Relaxed structures: amorphous Sb49S27Se24

A learned potential made each cell by melting and quenching, and DFT then relaxed it at 0 K.

A cell of the glass, with its volume free (S27Sb48Se24), relaxed in r2SCAN+rVV10:
99
Lattice="14.2873 0 0 0 14.2873 0 0 0 14.2873" pbc="T T T"
Sb 6.414 1.494 0.129
Sb 9.792 4.821 0.1
Sb 11.943 9.095 0.345
Sb 0.921 1.989 0.359
Se 9.255 9.054 0.386
Sb 0.842 6.555 0.487
Se 3.144 13.312 0.491
S 3.347 6.625 0.611
Sb 8.009 6.914 1.085
S 0.312 11.096 1.111
Se 11.809 6.04 1.211
Sb 12.223 11.852 1.231
S 6.338 3.721 1.256
S 9.267 1.132 1.369
Sb 6.529 10.942 1.901
Se 14.073 0.321 2.081
S 1.245 3.675 2.196
Se 9.036 11.813 2.249
Sb 9.1 3.314 2.505
S 0.412 7.973 2.503
Sb 1.803 13.001 2.763
Sb 2.763 8.742 2.874
Sb 4.672 3.233 3.086
S 5.554 12.77 3.085
Se 11.454 3.279 3.715
Se 8.888 6.46 3.687
Sb 11.539 5.846 3.758
Sb 5.311 5.992 3.842
Sb 8.438 13.751 3.897
S 2.948 6.583 4.02
Se 6.178 9.275 4.083
Sb 11.915 11.517 4.124
Sb 0.702 2.232 4.203
Sb 11.282 0.01 4.255
Se 2.749 0.685 4.395
S 6.198 2.281 4.8
Sb 9.121 9.027 4.968
S 2.673 10.027 5.04
Se 14.136 12.381 5.231
Sb 0.347 5.703 5.554
Sb 5.599 11.416 5.56
Se 2.112 3.859 5.863
Se 8.171 11.969 5.899
Se 11.524 8.529 6.03
S 9.075 1.702 6.101
Sb 0.446 9.954 6.095
Sb 7.491 3.977 6.171
S 5.476 5.519 6.203
Sb 12.483 0.618 6.905
S 8.155 7.805 6.95
Se 12.895 4.653 7.247
Sb 4.516 2.182 7.315
S 0.96 7.256 7.373
Sb 3.436 7.656 7.629
Sb 10.431 6.837 7.701
Se 5.01 13.938 7.69
S 5.671 10.143 7.864
Sb 10.932 12.724 7.926
Sb 10.535 2.498 8.016
Sb 8.67 0.306 8.169
Sb 1.817 11.144 8.447
Se 6.649 3.183 8.533
Sb 7.996 10.07 8.537
Sb 0.267 3.25 8.77
S 3.516 5.661 9.132
S 11.046 8.514 9.386
S 2.719 9.086 9.52
Se 3.221 1.944 9.737
Sb 1.194 5.707 10.011
S 0.009 11.147 10.034
Se 7.501 12.382 10.086
Sb 6.837 6.527 10.217
Sb 5.21 0.119 10.286
S 9.09 5.526 10.303
Sb 13.819 13.966 10.39
Se 11.397 12.948 10.515
Sb 12.551 2.347 10.718
S 7.609 8.831 10.68
Se 3.463 12.651 11.043
Sb 13.695 8.442 11.124
Sb 4.373 3.672 11.487
Sb 10.224 7.466 11.516
Sb 9.472 0.898 11.745
Sb 5.32 10.939 11.819
Se 12.484 6.204 12.002
Se 2.004 4.509 12.226
S 12.018 9.936 12.305
Sb 8.668 12.424 12.42
S 7.675 2.485 12.585
Se 6.168 6.274 12.729
Sb 3.674 7.61 12.653
S 14.142 13.846 12.842
S 0.997 8.458 13.109
Se 4.093 1.749 13.181
Sb 1.45 11.963 13.321
S 6.398 12.571 13.432
Sb 12.667 3.118 13.529
S 4.207 9.79 13.724
Sb 11.219 0.647 14.088

A cell of the glass, with its volume free (S27Sb50Se24), relaxed in r2SCAN+rVV10:
101
Lattice="14.4575 0 0 0 14.4575 0 0 0 14.4575" pbc="T T T"
S 12.063 12.571 0.036
Sb 5.003 13.842 0.107
Sb 10.703 4.38 0.29
Se 13.246 4.883 0.435
Se 14.452 8.547 0.42
Sb 1.848 1.778 0.64
Sb 11.02 8.473 0.62
Se 7.067 6.721 0.675
Se 7.791 2.432 0.791
Sb 10.156 13.982 0.806
Sb 5.196 3.413 1.279
Sb 2.226 7.851 1.505
Sb 6.038 9.064 1.517
Se 11.517 1.579 1.665
Sb 13.787 12.044 1.765
Se 2.472 3.9 1.871
S 3.297 0.077 1.987
Sb 12.991 6.924 2.035
S 8.122 10.261 1.988
Se 2.919 10.327 2.118
Se 10.439 5.235 2.706
Sb 9.201 7.722 2.739
Sb 6.614 5.377 2.899
S 14.238 14.143 3.042
Sb 6.978 14.195 3.123
S 12.148 11.07 3.308
Sb 4.732 1.58 3.464
Sb 11.947 0.131 3.812
S 4.698 6.687 3.792
Sb 14.142 3.141 4.132
Se 5.552 12.216 4.137
Se 8.506 2.729 4.411
S 1.08 8.301 4.365
Sb 3.17 9.616 4.608
Se 10.98 8.191 4.664
Sb 1.807 5.939 4.895
Se 1.818 2.447 5.443
S 1.943 11.591 5.361
S 12.476 1.876 5.459
Se 13.792 5.346 5.527
Se 7.248 9.158 5.489
Sb 13.032 11.787 5.56
Sb 8.32 0.481 5.66
Sb 10.123 4.238 5.849
Sb 3.86 13.199 5.93
Se 5.273 3.83 6.276
Sb 5.211 6.412 6.302
S 8.338 5.904 6.446
S 6.079 0.604 6.701
Sb 9.362 8.173 6.68
Sb 13.487 9.166 6.668
Sb 7.184 11.468 6.661
Se 10.758 11.83 6.856
S 2.802 6.67 7.016
Se 4.814 11.549 7.717
Sb 0.804 1.78 7.773
S 9.932 2.953 7.899
Sb 1.39 10.041 8.104
S 0.594 12.374 8.399
S 3.083 1.172 8.542
Sb 3.99 3.585 8.647
Sb 12.321 3.574 8.58
Sb 11.64 10.143 8.663
Sb 12.114 6.468 8.854
Se 8.286 10.774 8.976
Sb 6.153 0.197 9.175
S 8.599 0.273 9.194
S 0.849 3.734 9.232
S 5.705 6.141 9.311
Sb 0.509 6.437 9.332
Sb 7.882 5.041 9.624
Se 12.153 14.242 9.564
S 5.989 2.608 9.802
S 9.045 7.248 10.088
S 0.143 9.067 10.095
Sb 13.37 11.954 10.12
S 3.617 8.393 10.511
Sb 7.512 9.031 10.785
Sb 9.26 13.109 10.915
Se 3.325 12.373 11.019
Sb 11.57 3.719 11.381
Sb 1.906 14.454 11.585
Se 3.266 4.737 11.678
Sb 4.968 6.723 11.706
Sb 12.377 6.466 11.774
Se 6.84 12.884 11.944
Sb 12.914 0.192 12.072
Sb 1.885 8.752 12.227
Se 7.803 4.615 12.278
Sb 0.999 5.946 12.253
S 9.268 9.852 12.336
Se 13.703 2.638 12.369
Sb 10.099 0.826 12.696
Sb 7.347 2.124 12.736
Sb 4.028 1.608 13.064
S 10.295 6.654 13.556
Sb 3.176 11.775 13.563
S 5.952 10.132 13.733
S 1.231 13.317 13.722
Sb 8.069 11.367 13.906
S 3.67 7.866 13.96

A cell of the glass, with its volume free (S27Sb48Se24), relaxed in r2SCAN+rVV10:
99
Lattice="14.2841 0 0 0 14.2841 0 0 0 14.2841" pbc="T T T"
S 3.321 9.85 0.035
S 4.83 1.059 0.16
Sb 10.419 6.729 0.223
Sb 6.158 3.089 0.272
Sb 13.235 3.862 0.87
S 13.581 13.447 1.018
Sb 2.887 2.164 1.318
Se 11.71 10.244 1.258
S 4.251 4.209 1.373
Sb 13 6.732 1.522
S 10.408 0.992 1.813
Se 7.212 13.726 1.8
Sb 9.5 8.954 1.909
Sb 9.773 12.876 1.988
Sb 5.465 11.793 2.056
Se 9.531 4.428 2.386
Se 2.365 6.696 2.607
S 6.782 7.098 2.598
Sb 7.797 2.51 2.725
Se 0.589 10.032 2.868
S 3.484 12.971 3.078
Sb 0.197 13.198 3.297
Sb 1.278 4.454 3.41
Sb 4.197 0.946 3.683
Sb 12.42 10.237 3.84
Se 14.252 1.499 3.874
Se 10.554 7.59 3.933
S 4.074 9.296 4.053
Sb 8.453 5.931 4.263
S 12.294 12.667 4.287
Se 6.291 3.823 4.423
Sb 5.114 7.049 4.386
Sb 1.779 8.402 4.501
Sb 7.129 10.434 4.741
Sb 11.603 2.866 4.921
Sb 13.318 5.3 5.096
Se 8.46 0.845 5.175
S 9.2 11.511 5.245
Sb 1.994 1.302 5.565
Sb 2.915 4.006 5.783
Se 6.941 8.027 6.13
S 5.618 11.835 6.116
Se 9.937 4.353 6.4
Se 13.131 9.053 6.608
Sb 7.686 2.814 6.7
S 12.166 1.353 6.786
Sb 10.4 9.302 7.113
Se 5.28 0.827 7.158
S 2.147 10.04 7.196
Sb 2.39 12.493 7.151
Sb 9.291 13.638 7.201
Sb 0.798 5.21 7.397
S 14.238 12.769 7.43
Sb 4.493 9.327 7.72
Sb 6.595 12.908 8.148
S 3.809 7.105 8.479
S 11.268 11.308 8.499
Sb 13.761 10.63 8.577
S 8.898 1.451 8.685
Sb 11.214 2.527 8.721
Se 8.023 10.066 8.714
Se 10.802 7.326 8.819
S 4.092 3.934 8.888
Sb 3.594 1.484 9.103
Se 0.071 3.373 9.113
Sb 8.346 6.617 9.327
Se 2.99 12.849 9.686
Sb 14.151 7.291 9.876
Sb 6.213 3.443 10.042
Se 11.703 0.524 10.343
Sb 4.6 10.804 10.425
Sb 9.683 10.781 10.555
Sb 14.267 0.373 10.734
Sb 2.656 7.158 10.699
S 8.623 12.961 10.688
S 5.227 1.306 10.91
Se 2.265 9.711 10.876
Se 9.289 4.746 10.969
Sb 13.092 4.841 10.969
S 5.532 8.387 11.528
Sb 8.016 8.199 11.731
S 5.584 4.985 11.821
S 13.49 12.556 11.833
S 11.212 7.488 12.312
Sb 13.304 8.804 12.252
Se 8.447 1.598 12.878
Se 0.146 1.616 13.027
Sb 0.814 4.193 12.951
Sb 7.809 5.499 12.951
Sb 7.734 13.37 13.026
Sb 4.433 11.914 13.545
S 2.452 13.374 13.478
Sb 10.976 1.154 13.622
S 11.226 3.607 13.687
Sb 0.531 11.89 13.806
S 9.858 12.442 13.817
Se 0.412 7.404 13.925
Sb 5.265 8.368 14.071
Se 7.111 10.121 14.251

A cell of the glass, with its volume free (S27Sb50Se24), relaxed in r2SCAN+rVV10:
101
Lattice="14.3878 0 0 0 14.3878 0 0 0 14.3878" pbc="T T T"
Sb 10.359 7.495 0.029
Sb 1.323 8.394 0.015
S 5.544 10.043 0.131
Sb 12.18 0.619 0.292
S 2.16 11.109 0.544
Sb 3.211 0.703 0.921
S 9.678 5.203 0.854
Sb 10.429 11.191 0.891
Sb 6.665 12.857 1.306
Se 5.889 4.022 1.359
S 13.902 13.587 1.397
Se 12.516 7.463 1.463
S 7.41 0.749 1.622
Sb 2.133 4.782 1.58
Se 9.001 9.082 1.608
Sb 3.572 7.339 1.661
Sb 5.357 1.712 2.682
Sb 11.606 4.677 2.697
Se 9.908 2.568 2.9
Se 0.443 1.982 2.98
Sb 8.108 5.138 2.96
Se 13.651 10.364 3.065
Se 10.199 12.451 3.127
S 0.461 5.621 3.25
Se 6.678 7.33 3.366
S 3.52 3.949 3.541
Sb 3.96 10.842 3.614
S 4.03 13.452 3.658
Sb 12.289 8.202 4.013
Se 2.831 8.174 4.103
Sb 6.915 10.607 4.1
S 10.304 6.131 4.184
Sb 12.666 12.456 4.183
Sb 1.054 0.055 4.682
Sb 1.306 3.77 4.677
S 7.257 12.898 4.952
Sb 10.077 9.727 5.185
S 12.444 3.54 5.293
Sb 6.772 3.598 5.329
Sb 10.456 2.018 5.367
Sb 3.522 6.241 5.811
Sb 6.426 6.551 5.824
Sb 5.1 13.562 5.899
S 2.7 1.319 6.004
S 6.386 9.681 6.333
S 1.375 11.807 6.304
Sb 0.04 9.725 6.493
Sb 4.06 10.799 6.52
S 8.962 3.621 6.589
Se 13.769 0.522 6.733
Sb 11.936 11.27 6.717
Se 14.293 6.394 6.883
Sb 12.053 5.124 7.209
Se 9.644 8.03 7.175
Sb 4.832 3.326 7.467
Sb 0.828 2.543 7.716
S 8.684 11.962 7.971
Sb 6.875 1.306 8.114
Sb 1.595 13.411 8.331
Sb 3.532 7.54 8.411
S 10.497 0.58 8.599
Sb 8.216 9.688 8.776
Sb 1.485 5.54 8.926
S 0.11 9.098 8.911
Se 12.944 3.487 9.014
Sb 5.688 5.589 9.077
Se 13.69 12.743 9.448
Se 5.502 13.932 9.4
Sb 9.987 2.835 9.575
Sb 11.551 7.737 9.81
Se 2.895 11.546 9.773
Sb 9.836 12.997 9.899
Se 1.749 1.6 9.96
S 7.615 2.304 10.274
Sb 0.618 10.757 10.648
Se 10.11 9.67 10.715
Se 10.176 5.755 10.886
Sb 3.802 4.792 11.077
S 6.65 11.353 11.066
Se 5.941 8.252 11.219
Sb 7.335 13.76 11.283
Sb 13.834 0.649 11.381
Sb 14.204 5.82 11.512
S 10.727 2.361 11.894
Se 13.024 8.052 12.014
Sb 4.842 2.296 12.077
S 2.686 8.702 12.384
Se 1.372 13.711 12.539
Sb 11.76 4.453 12.649
S 7.287 5.497 12.795
Sb 7.372 9.794 12.839
S 12.085 13.469 12.76
Sb 5.072 6.573 12.972
Sb 3.755 10.941 13.006
S 1.232 5.904 13.459
Se 13.799 2.399 13.64
Sb 7.201 3.199 13.637
S 3.073 2.62 13.752
Sb 14.28 12.053 13.884
Se 4.905 13.68 13.885
S 8.623 12.439 14.115

A cell of the glass, with its volume free (S27Sb48Se24), relaxed in r2SCAN+rVV10:
99
Lattice="14.3007 0 0 0 14.3007 0 0 0 14.3007" pbc="T T T"
Se 13.285 7.934 0.018
Sb 3.318 12.173 0.006
Sb 10.753 8.56 0.203
S 2.024 10.111 0.297
S 1.986 6.771 0.398
Se 6.497 13.923 0.489
Sb 10.379 0.459 0.663
Se 11.38 11.032 0.87
Sb 8.733 12.385 0.936
Sb 3.16 4.059 0.989
Sb 3.714 8.38 1.043
S 4.108 1.769 1.104
Sb 13.539 14.086 1.133
Sb 6.384 2.598 1.397
S 13.284 4.251 1.411
Se 1.896 13.633 1.692
S 5.312 4.928 1.781
S 9.568 4.117 2.26
Se 6.831 8.215 2.878
Se 4.747 11.343 2.931
Sb 9.337 1.833 3.023
Sb 11.753 5.4 2.967
S 13.543 7.483 3.379
S 3.091 7.964 3.412
Se 1.927 4.482 3.467
Sb 0.814 10.346 3.534
Se 8.871 12.685 3.747
S 11.601 1.464 3.917
Sb 12.959 12.308 3.858
Se 5.68 0.773 4.144
Sb 0.471 1.894 4.085
Sb 7.329 5.939 4.147
Sb 9.466 10.079 4.189
Sb 2.57 12.599 4.262
Sb 4.986 9.126 4.463
Sb 12.435 3.425 5.121
Sb 3.681 3.636 5.139
Sb 6.438 12.764 5.087
Se 9.498 6.827 5.397
Sb 0.391 7.146 5.414
Se 0.021 13.839 5.485
S 2.202 1.827 5.829
S 0.664 9.586 5.912
Sb 11.722 10.769 5.943
S 8.367 3.039 5.991
Se 5.728 6.472 6.135
Se 7.829 10.2 6.218
Sb 6.241 1.795 6.534
S 3.818 11.673 6.504
S 10.754 12.897 6.712
S 12.649 6.709 6.826
Sb 7.977 7.809 7.336
S 7.089 13.96 7.272
Sb 3.234 9.071 7.546
Sb 11.128 1.649 7.694
Sb 8.442 4.526 7.983
Se 3.46 3.764 8.106
Sb 12.581 8.551 8.406
Sb 3.069 12.654 8.639
Se 13.547 1.875 8.684
Sb 1.352 5.265 8.768
S 10.159 8.572 8.804
Sb 9.688 12.272 8.822
Se 5.535 9.239 8.853
Se 10.731 3.909 8.959
S 6.891 3.133 9.33
S 2.778 7.17 9.295
Se 1.917 10.46 9.33
Sb 5.278 5.049 9.515
Sb 5.727 11.754 9.508
Se 9.762 0.451 9.599
Sb 14.07 13.855 9.687
Se 11.966 11.616 9.996
S 13.29 6.968 10.339
Sb 10.329 6.672 11.101
S 7.856 6.627 11.235
Se 4.107 1.306 11.28
Sb 1.535 4.693 11.603
Sb 1.698 0.745 11.676
Sb 7.532 9.97 11.732
Sb 12.049 13.608 11.741
Sb 13.956 8.756 11.929
S 5.323 11.183 11.864
Sb 4.319 4.131 12.124
S 10.563 8.989 12.089
Sb 2.238 7.442 12.245
Se 8.964 12.172 12.291
S 1.768 12.647 12.345
Sb 7.136 14.111 12.27
S 12.785 2.53 12.649
Sb 9.236 1.773 12.658
S 4.992 6.658 12.705
Se 7.17 3.274 13.294
Sb 12.879 5.002 13.381
S 10.469 5.455 13.366
Sb 7.234 6.48 13.63
Sb 13.51 11.876 13.59
Sb 0.433 1.983 14.001
Se 7.328 9.14 14.14

A cell of the glass, with its volume free (S27Sb50Se24), relaxed in r2SCAN+rVV10:
101
Lattice="14.4182 0 0 0 14.4182 0 0 0 14.4182" pbc="T T T"
Sb 2.523 0.072 0.004
Sb 12.586 0.908 0.133
Se 5.299 9.259 0.244
Sb 11.15 6.312 0.251
Sb 9.951 10.362 0.387
Se 9.002 7.901 0.584
S 0.576 9.97 0.845
Sb 6.066 1.836 0.877
S 3.619 12.422 0.942
S 9.986 0.136 1.049
S 7.31 12.465 1.005
S 4.536 5.738 1.126
Sb 14.351 4.686 1.296
Se 10.118 4.237 1.617
S 0.711 13.957 1.644
Sb 3.347 2.263 1.777
S 12.907 6.655 1.97
Sb 3.864 7.843 2.185
Sb 7.041 9.969 2.39
Sb 7.402 5.866 2.547
Sb 5.81 13.56 2.726
S 13.496 2.997 2.888
Sb 9.147 1.517 3.015
Se 12.397 11.246 3.128
Sb 11.071 8.963 3.537
Sb 10.144 12.54 3.72
Sb 1.861 13.389 3.713
S 3.556 0.818 3.799
Se 6.039 7.822 3.772
S 6.31 4.04 3.898
Se 11.373 0.529 3.994
Sb 10.987 4.984 4.021
Se 5.447 11.256 4.033
Se 2.678 6.023 4.069
S 9.135 6.59 4.258
S 8.99 10.028 4.274
Se 0.769 8.999 4.391
Se 7.693 14.281 4.439
Sb 0.76 2.595 4.701
S 0.215 0.212 5.044
Sb 4.245 4.384 5.339
Sb 14.071 6.86 5.359
Se 9.815 3.218 5.683
Sb 13.743 10.621 5.92
Sb 3.683 8.207 5.964
Sb 11.873 8.483 6.315
Se 10.492 12.038 6.312
Se 13.421 3.239 6.518
Sb 7.796 4.693 6.594
S 4.961 6.235 6.839
S 6.298 2.732 7.031
Se 7.981 8.627 7.037
Sb 11.691 14.234 7.012
Se 3.048 1.021 7.502
Sb 3.749 12.913 7.583
Sb 1.373 7.511 7.702
S 6.177 13.209 7.715
S 4.432 9.467 8.061
Se 0.666 9.915 8.133
Sb 8.492 10.923 8.237
Sb 9.571 1.268 8.28
Sb 0.228 13.926 8.41
Sb 10.976 5.166 8.695
Se 2.926 4.315 8.834
Sb 14.173 2.375 8.877
Sb 6.264 8.043 8.88
S 8.522 4.891 8.992
S 14.022 6.057 9.169
Se 12.397 12.862 9.176
Sb 6.373 2.482 9.51
S 10.411 10.125 9.648
Sb 3.523 2.03 9.864
Sb 11.491 2.594 9.969
S 3.531 12.54 10.017
Se 9.066 13.734 9.991
Sb 6.464 13.997 10.056
Sb 3.094 7.437 10.207
S 6.89 10.1 10.294
Sb 13.159 7.737 10.749
Sb 1.582 5.046 11.013
Sb 1.497 13.602 10.984
Se 10.993 6.341 11.068
Sb 0.096 11.06 11.218
Sb 8.984 9.189 11.384
Sb 2.628 9.798 11.808
S 11.521 14.374 12.504
S 3.494 4.212 12.639
Sb 6.534 3.29 12.688
S 6.947 5.72 12.747
Se 9.127 2.897 12.752
S 14.22 6.827 12.884
S 8.672 11.155 12.864
Se 0.297 1.877 13.003
Sb 9.148 0.272 13.065
Sb 4.597 6.346 13.127
Se 5.502 0.345 13.207
Se 11.889 9.406 13.408
Sb 12.785 3.562 13.465
Sb 5.483 11.964 13.795
Sb 1.602 8.216 13.928
Sb 13.564 11.416 13.92
